Relaxed structures: Pm-3m LuPd(110) on Pmmn Cu3Al(100)

7 cells of LuPd(110) on 5 of Cu3Al(100), with [2-21] along [012]; the film is strained by +1.5% and −1.1% in the plane and −0.1% along its normal. The learned potential PET-MAD placed the film on the substrate, for up to three pairs of terminations. DFT then relaxed up to 6 Å on each side of the interface, with the rest of the substrate held and the rest of the film rigid, and the same atoms of each slab alone.

The interface (30 Al, 90 Cu, 35 Lu and 35 Pd atoms), relaxed in r2SCAN+rVV10:
190
Lattice="-8.9964 5.0961 0 -4.4982 -10.1922 0 0 0 35.84" pbc="T T F"
Al -5.239 -7.646 6.7
Al -9.737 -2.55 6.7
Al -5.239 -2.55 6.7
Al -9.737 2.546 6.7
Al -5.239 2.546 6.7
Cu -7.492 -6.372 6.793
Cu -2.994 -6.372 6.793
Cu -9.742 -5.098 6.793
Cu -5.243 -5.098 6.793
Cu -11.986 -3.824 6.793
Cu -7.488 -3.824 6.793
Cu -2.99 -3.824 6.793
Cu -7.492 -1.276 6.793
Cu -2.994 -1.276 6.793
Cu -9.742 -0.002 6.793
Cu -5.243 -0.002 6.793
Cu -0.745 -0.002 6.793
Cu -7.488 1.272 6.793
Cu -2.99 1.272 6.793
Cu -7.492 3.82 6.793
Cu -6.018 -8.909 8.867
Cu -8.276 -7.647 8.87
Cu -3.778 -7.647 8.87
Cu -10.518 -6.38 8.865
Cu -6.02 -6.38 8.865
Al -12.76 -5.097 8.857
Al -8.262 -5.097 8.857
Al -3.764 -5.097 8.857
Cu -10.516 -3.813 8.867
Cu -6.018 -3.813 8.867
Cu -8.276 -2.55 8.87
Cu -3.778 -2.55 8.87
Cu -10.518 -1.284 8.865
Cu -6.02 -1.284 8.865
Cu -1.522 -1.284 8.865
Al -8.262 -0.001 8.857
Al -3.764 0 8.857
Cu -10.516 1.283 8.867
Cu -6.018 1.283 8.867
Cu -8.276 2.546 8.87
Al -5.253 -7.643 10.938
Cu -7.493 -6.368 10.936
Cu -2.994 -6.368 10.936
Cu -9.747 -5.097 10.933
Cu -5.249 -5.097 10.933
Cu -11.991 -3.826 10.936
Cu -7.493 -3.826 10.936
Cu -2.995 -3.826 10.936
Al -9.752 -2.547 10.938
Al -5.253 -2.547 10.938
Cu -7.493 -1.272 10.936
Cu -2.994 -1.272 10.936
Cu -9.747 -0.001 10.933
Cu -5.249 -0.001 10.933
Cu -0.75 -0.001 10.933
Cu -7.493 1.27 10.936
Cu -2.995 1.27 10.936
Al -9.752 2.549 10.938
Al -5.253 2.549 10.938
Cu -7.493 3.824 10.936
Cu -6.052 -8.941 13.014
Cu -3.771 -7.658 13.001
Cu -8.268 -7.648 13.025
Cu -10.539 -6.381 13.042
Cu -6.044 -6.369 13.008
Al -12.781 -5.102 13.038
Al -8.298 -5.098 13.033
Al -3.786 -5.103 13.001
Cu -10.537 -3.828 13.027
Cu -6.046 -3.833 13.014
Cu -3.746 -2.562 12.992
Cu -8.261 -2.548 13.021
Cu -10.517 -1.293 13.033
Cu -6.035 -1.268 13.01
Cu -1.508 -1.292 13.02
Al -3.788 -0.002 13.017
Cu -10.517 1.253 13.017
Cu -6.034 1.275 13.044
Cu -8.255 2.538 13.03
Al -8.267 -0.003 13.052
Al -5.294 -7.637 15.026
Cu -2.992 -6.364 15.048
Al -5.23 -2.521 15.006
Cu -2.956 -1.251 15.039
Cu -7.494 -6.347 15.109
Cu -9.778 -5.103 15.126
Cu -5.227 -5.101 15.114
Cu -2.936 -3.871 15.079
Cu -11.97 -3.837 15.112
Cu -7.485 -3.815 15.111
Cu -7.457 -1.29 15.147
Cu -9.721 -0.031 15.131
Cu -5.227 0.006 15.132
Cu -0.765 -0.005 15.147
Cu -2.994 1.29 15.13
Al -9.723 2.514 15.128
Al -5.223 2.567 15.15
Cu -7.512 3.823 15.143
Al -9.69 -2.584 15.154
Cu -7.45 1.283 15.171
Cu -3.863 -7.595 16.995
Cu -3.728 -2.571 16.953
Cu -5.978 -3.714 17.076
Cu -10.625 -1.36 17.137
Cu -6.001 -8.827 17.218
Cu -6.063 -6.28 17.242
Al -12.826 -5.085 17.245
Al -8.336 -5.034 17.163
Cu -1.567 -1.375 17.232
Al -8.21 -0.03 17.173
Al -3.689 -0.008 17.223
Cu -5.924 1.288 17.245
Cu -8.217 -7.627 17.27
Cu -10.595 -6.405 17.252
Al -3.801 -5.076 17.301
Cu -10.617 -3.828 17.284
Cu -5.922 -1.269 17.255
Cu -10.523 1.184 17.28
Cu -8.321 2.545 17.303
Cu -8.265 -2.523 17.415
Lu -4.031 -2.19 19.54
Pd -6.324 -7.378 19.607
Pd -12.008 -5.809 19.585
Lu -6.548 -4.428 19.582
Pd -9.38 -3.748 19.582
Lu -12.36 -2.901 19.562
Pd -7.025 -1.353 19.604
Lu -9.824 -0.698 19.623
Lu -1.464 0.003 19.616
Pd -4.436 0.74 19.562
Pd -10.065 2.287 19.616
Lu -9.166 -6.577 19.652
Lu -7.255 1.498 19.656
Pd -3.646 -5.111 19.821
Pd -4.639 -9.096 21.932
Pd -5.284 -3.284 21.928
Lu -8.191 -2.56 21.938
Pd -2.774 -1.094 21.929
Lu -5.637 -0.387 21.95
Lu -7.57 -8.395 21.97
Lu -5.008 -6.219 21.99
Pd -7.871 -5.449 21.957
Lu -10.767 -4.706 21.955
Lu -2.395 -3.961 21.995
Pd -11.109 -1.811 21.957
Pd -8.525 0.354 21.976
Pd -5.953 2.554 21.981
Lu -8.839 3.306 21.979
Pd -6.274 -7.278 24.348
Lu -9.166 -6.55 24.348
Pd -12.058 -5.822 24.348
Pd -3.704 -5.094 24.348
Lu -6.596 -4.366 24.348
Pd -9.487 -3.637 24.348
Lu -12.379 -2.909 24.348
Lu -4.025 -2.182 24.348
Pd -6.917 -1.454 24.348
Lu -9.808 -0.726 24.348
Lu -1.455 0.002 24.348
Pd -4.346 0.73 24.348
Lu -7.238 1.458 24.348
Pd -10.13 2.187 24.348
Lu -7.558 -8.371 26.698
Lu -4.988 -6.187 26.698
Lu -10.771 -4.731 26.698
Lu -2.417 -4.003 26.698
Lu -8.201 -2.546 26.698
Lu -5.63 -0.362 26.698
Lu -8.843 3.278 26.698
Pd -4.665 -9.098 26.832
Pd -7.878 -5.458 26.832
Pd -5.307 -3.274 26.832
Pd -11.091 -1.818 26.832
Pd -2.737 -1.09 26.832
Pd -8.52 0.366 26.832
Pd -5.95 2.55 26.832
Pd -6.271 -7.275 28.919
Pd -12.054 -5.819 28.919
Pd -3.7 -5.091 28.919
Pd -9.484 -3.635 28.919
Pd -6.913 -1.451 28.919
Pd -4.343 0.733 28.919
Pd -10.126 2.189 28.919
Lu -9.158 -6.55 29.16
Lu -6.587 -4.366 29.16
Lu -12.371 -2.91 29.16
Lu -4.017 -2.182 29.16
Lu -9.8 -0.725 29.16
Lu -1.447 0.003 29.16
Lu -7.23 1.458 29.16

The strained slab of Pm-3m LuPd(110) alone (35 Lu and 35 Pd atoms), relaxed in r2SCAN+rVV10:
70
Lattice="-8.9964 5.0961 0 -4.4982 -10.1922 0 0 0 23.04" pbc="T T F"
Lu -9.177 -6.55 6.745
Lu -6.606 -4.366 6.745
Lu -12.39 -2.91 6.745
Lu -4.036 -2.182 6.746
Lu -9.819 -0.726 6.745
Lu -1.465 0.002 6.745
Lu -7.248 1.458 6.745
Pd -6.286 -7.277 6.959
Pd -12.069 -5.821 6.959
Pd -3.715 -5.093 6.959
Pd -9.498 -3.637 6.959
Pd -6.928 -1.453 6.959
Pd -4.357 0.731 6.959
Pd -10.141 2.186 6.959
Pd -4.68 -9.099 9.069
Lu -7.571 -8.37 9.144
Lu -5 -6.186 9.144
Pd -7.892 -5.458 9.07
Lu -10.784 -4.73 9.144
Lu -2.43 -4.002 9.144
Pd -5.321 -3.274 9.07
Lu -8.213 -2.546 9.144
Pd -11.105 -1.818 9.07
Pd -2.749 -1.089 9.07
Lu -5.643 -0.362 9.144
Pd -8.534 0.366 9.07
Pd -5.963 2.55 9.069
Lu -8.856 3.278 9.144
Pd -6.287 -7.276 11.521
Lu -9.178 -6.548 11.521
Pd -12.07 -5.82 11.521
Pd -3.716 -5.092 11.521
Lu -6.608 -4.364 11.521
Pd -9.5 -3.636 11.521
Lu -12.391 -2.908 11.521
Lu -4.037 -2.18 11.521
Pd -6.929 -1.452 11.521
Lu -9.821 -0.724 11.521
Lu -1.467 0.004 11.521
Pd -4.359 0.732 11.521
Lu -7.251 1.46 11.521
Pd -10.142 2.188 11.521
Lu -7.571 -8.369 13.871
Lu -5 -6.185 13.871
Lu -10.784 -4.729 13.871
Lu -2.43 -4.001 13.871
Lu -8.213 -2.545 13.871
Lu -5.643 -0.361 13.871
Lu -8.856 3.279 13.871
Pd -4.677 -9.097 14.004
Pd -7.89 -5.457 14.004
Pd -5.32 -3.273 14.004
Pd -11.103 -1.817 14.004
Pd -2.749 -1.089 14.004
Pd -8.533 0.367 14.004
Pd -5.962 2.551 14.004
Pd -6.283 -7.274 16.091
Pd -12.066 -5.818 16.091
Pd -3.713 -5.09 16.091
Pd -9.496 -3.634 16.091
Pd -6.926 -1.45 16.091
Pd -4.355 0.734 16.091
Pd -10.139 2.19 16.091
Lu -9.17 -6.548 16.333
Lu -6.6 -4.364 16.333
Lu -12.383 -2.908 16.333
Lu -4.029 -2.18 16.333
Lu -9.813 -0.724 16.333
Lu -1.459 0.004 16.333
Lu -7.242 1.46 16.333
